Relaxed surfaces of Ti4GeSi3 (P21/m)

Miller indices refer to the conventional cell with roughly a = 5.0 Å, b = 3.7 Å, c = 13.2 Å, beta = 90.0°. A slab's termination, or an adsorbate's site, needn't be the most stable one. Unless it was free, the lattice is the bulk crystal's, which may come from another functional.

A (012) slab (6 Ge, 18 Si and 24 Ti atoms), relaxed in r2SCAN:
48
Lattice="5.0179 0 0 -0.0151 15.025 0 0 0 23.7853" pbc="T T F"
Ti 4.495 1.138 7.656
Si 1.991 1.937 7.689
Ti 4.479 8.655 7.675
Si 1.973 9.491 7.72
Si 4.231 6.212 7.921
Ge 4.257 13.667 7.856
Ti 1.868 7.023 8.573
Ti 1.862 14.49 8.593
Ti 3.168 4.003 8.993
Ti 3.13 11.519 8.998
Ge 0.719 4.729 9.081
Si 0.707 12.247 9.142
Si 3.18 1.569 9.709
Si 3.178 9.091 9.73
Ti 0.615 2.292 10.006
Ti 0.621 9.836 10.051
Ti 4.365 6.933 10.52
Ti 4.369 14.463 10.517
Si 1.767 0.179 10.997
Si 1.753 7.698 10.996
Si 4.294 4.47 11.22
Ge 4.27 11.985 11.251
Ti 1.871 5.214 11.601
Ti 1.822 12.72 11.629
Ti 3.181 2.305 12.156
Ti 3.131 9.811 12.184
Ge 0.733 3.04 12.534
Si 0.708 10.555 12.565
Si 3.25 7.327 12.789
Si 3.235 14.846 12.789
Ti 0.634 0.562 13.268
Ti 0.637 8.092 13.266
Ti 4.382 5.189 13.734
Ti 4.387 12.733 13.779
Si 1.825 5.934 14.056
Si 1.823 13.456 14.076
Si 4.296 2.778 14.644
Ge 4.284 10.296 14.704
Ti 1.873 3.506 14.787
Ti 1.835 11.022 14.792
Ti 3.141 0.535 15.193
Ti 3.135 8.002 15.213
Ge 0.746 1.358 15.929
Si 0.771 8.813 15.865
Si 3.029 5.534 16.066
Ti 0.523 6.37 16.111
Si 3.012 13.088 16.097
Ti 0.508 13.887 16.129

A (012) slab with O added as an adsorbate (12 Ge, 1 O, 36 Si and 48 Ti atoms), relaxed in r2SCAN with the first 48 atoms held:
97
Lattice="10.0357 0 0 -0.0151 15.025 0 0 0 23.7853" pbc="T T F"
Ti 4.495 1.138 6.406
Ti 9.513 1.138 6.406
Si 1.991 1.937 6.439
Si 7.009 1.937 6.439
Ti 4.479 8.655 6.425
Ti 9.497 8.655 6.425
Si 1.973 9.491 6.47
Si 6.991 9.491 6.47
Ge 4.257 13.667 6.606
Ge 9.275 13.667 6.606
Si 4.231 6.212 6.671
Si 9.249 6.212 6.671
Ti 1.868 7.023 7.323
Ti 6.886 7.023 7.323
Ti 1.862 14.49 7.343
Ti 6.88 14.49 7.343
Ti 3.168 4.003 7.743
Ti 8.186 4.003 7.743
Ti 3.13 11.519 7.748
Ti 8.148 11.519 7.748
Ge 0.719 4.729 7.831
Ge 5.737 4.729 7.831
Si 0.707 12.247 7.892
Si 5.724 12.247 7.892
Si 3.18 1.569 8.459
Si 8.198 1.569 8.459
Si 3.178 9.091 8.48
Si 8.196 9.091 8.48
Ti 0.615 2.292 8.756
Ti 5.633 2.292 8.756
Ti 0.621 9.836 8.801
Ti 5.639 9.836 8.801
Ti 4.365 6.933 9.27
Ti 9.383 6.933 9.27
Ti 4.369 14.463 9.267
Ti 9.387 14.463 9.267
Si 1.767 0.179 9.747
Si 6.785 0.179 9.747
Si 1.753 7.698 9.746
Si 6.771 7.698 9.746
Si 4.294 4.47 9.97
Si 9.312 4.47 9.97
Ge 4.27 11.985 10.001
Ge 9.287 11.985 10.001
Ti 1.871 5.214 10.351
Ti 6.889 5.214 10.351
Ti 1.822 12.72 10.379
Ti 6.84 12.72 10.379
Ti 3.179 2.313 10.901
Ti 8.198 2.302 10.908
Ti 3.125 9.809 10.937
Ti 8.149 9.813 10.939
Ge 0.732 3.039 11.285
Ge 5.751 3.04 11.284
Si 0.713 10.566 11.349
Si 5.724 10.559 11.322
Si 3.24 7.323 11.543
Si 8.265 7.324 11.542
Si 8.256 14.842 11.539
Si 3.256 14.86 11.534
Ti 0.625 0.564 12.003
Ti 5.666 0.565 12.026
Ti 0.636 8.092 12.018
Ti 5.646 8.094 12.017
Ti 4.375 5.188 12.482
Ti 9.389 5.177 12.49
Ti 4.384 12.732 12.54
Ti 9.415 12.734 12.52
Si 1.814 5.918 12.807
Si 6.833 5.932 12.805
Si 6.848 13.448 12.829
Si 1.844 13.486 12.78
Si 4.299 2.783 13.396
Si 9.324 2.756 13.4
Ge 4.249 10.287 13.447
Ge 9.281 10.286 13.44
Ti 1.869 3.475 13.548
Ti 6.903 3.503 13.533
Ti 6.842 11.022 13.56
Ti 1.795 11.082 13.7
Ti 3.138 0.55 13.942
Ti 8.152 0.526 13.945
Ti 3.111 7.993 13.971
Ti 8.136 7.998 13.967
Si 0.742 8.793 14.62
Si 5.767 8.812 14.615
Ge 0.719 1.277 14.68
Ge 5.762 1.375 14.682
Si 3.022 5.518 14.814
Si 8.031 5.538 14.819
Si 8.055 13.079 14.849
Ti 0.514 6.353 14.862
Ti 5.527 6.369 14.859
Si 3.2 13.166 14.853
Ti 0.583 13.72 14.901
Ti 5.579 13.902 14.911
O 1.815 12.243 15.394

A (012) slab with O added as an adsorbate (12 Ge, 1 O, 36 Si and 48 Ti atoms), relaxed in r2SCAN with the first 48 atoms held:
97
Lattice="10.0357 0 0 -0.0151 15.025 0 0 0 23.7853" pbc="T T F"
Ti 4.495 1.138 6.406
Ti 9.513 1.138 6.406
Si 1.991 1.937 6.439
Si 7.009 1.937 6.439
Ti 4.479 8.655 6.425
Ti 9.497 8.655 6.425
Si 1.973 9.491 6.47
Si 6.991 9.491 6.47
Ge 4.257 13.667 6.606
Ge 9.275 13.667 6.606
Si 4.231 6.212 6.671
Si 9.249 6.212 6.671
Ti 1.868 7.023 7.323
Ti 6.886 7.023 7.323
Ti 1.862 14.49 7.343
Ti 6.88 14.49 7.343
Ti 3.168 4.003 7.743
Ti 8.186 4.003 7.743
Ti 3.13 11.519 7.748
Ti 8.148 11.519 7.748
Ge 0.719 4.729 7.831
Ge 5.737 4.729 7.831
Si 0.707 12.247 7.892
Si 5.724 12.247 7.892
Si 3.18 1.569 8.459
Si 8.198 1.569 8.459
Si 3.178 9.091 8.48
Si 8.196 9.091 8.48
Ti 0.615 2.292 8.756
Ti 5.633 2.292 8.756
Ti 0.621 9.836 8.801
Ti 5.639 9.836 8.801
Ti 4.365 6.933 9.27
Ti 9.383 6.933 9.27
Ti 4.369 14.463 9.267
Ti 9.387 14.463 9.267
Si 1.767 0.179 9.747
Si 6.785 0.179 9.747
Si 1.753 7.698 9.746
Si 6.771 7.698 9.746
Si 4.294 4.47 9.97
Si 9.312 4.47 9.97
Ge 4.27 11.985 10.001
Ge 9.287 11.985 10.001
Ti 1.871 5.214 10.351
Ti 6.889 5.214 10.351
Ti 1.822 12.72 10.379
Ti 6.84 12.72 10.379
Ti 3.185 2.3 10.908
Ti 8.204 2.301 10.905
Ti 3.134 9.811 10.94
Ti 8.145 9.814 10.937
Ge 0.738 3.04 11.284
Ge 5.755 3.038 11.286
Si 0.709 10.558 11.319
Si 5.717 10.562 11.329
Si 3.252 7.324 11.542
Si 8.266 7.327 11.542
Si 3.241 14.846 11.539
Si 8.247 14.836 11.535
Ti 0.625 0.557 12.019
Ti 5.656 0.558 12.006
Ti 0.637 8.095 12.017
Ti 5.653 8.095 12.017
Ti 4.374 5.176 12.493
Ti 9.395 5.185 12.487
Ti 4.368 12.744 12.522
Ti 9.39 12.729 12.51
Si 1.818 5.934 12.807
Si 6.834 5.932 12.808
Si 1.822 13.45 12.81
Si 6.826 13.466 12.856
Si 4.309 2.74 13.4
Si 9.325 2.775 13.393
Ti 1.886 3.501 13.538
Ti 6.895 3.499 13.546
Ge 4.26 10.334 13.497
Ge 9.292 10.304 13.46
Ti 1.826 11.044 13.549
Ti 6.851 11.032 13.558
Ti 3.133 0.48 13.946
Ti 8.196 0.538 13.93
Ti 3.127 8.012 13.964
Ti 8.142 8.008 13.965
Si 0.76 8.819 14.614
Si 5.775 8.821 14.612
Ge 0.752 1.341 14.677
Ge 5.778 1.306 14.651
Si 3.018 5.542 14.818
Si 8.039 5.539 14.819
Si 8.066 13.102 14.844
Ti 0.513 6.373 14.861
Ti 5.533 6.376 14.862
Ti 0.571 13.848 14.876
Si 3.034 13.028 14.967
Ti 5.504 13.778 15.025
O 4.324 12.889 16.075
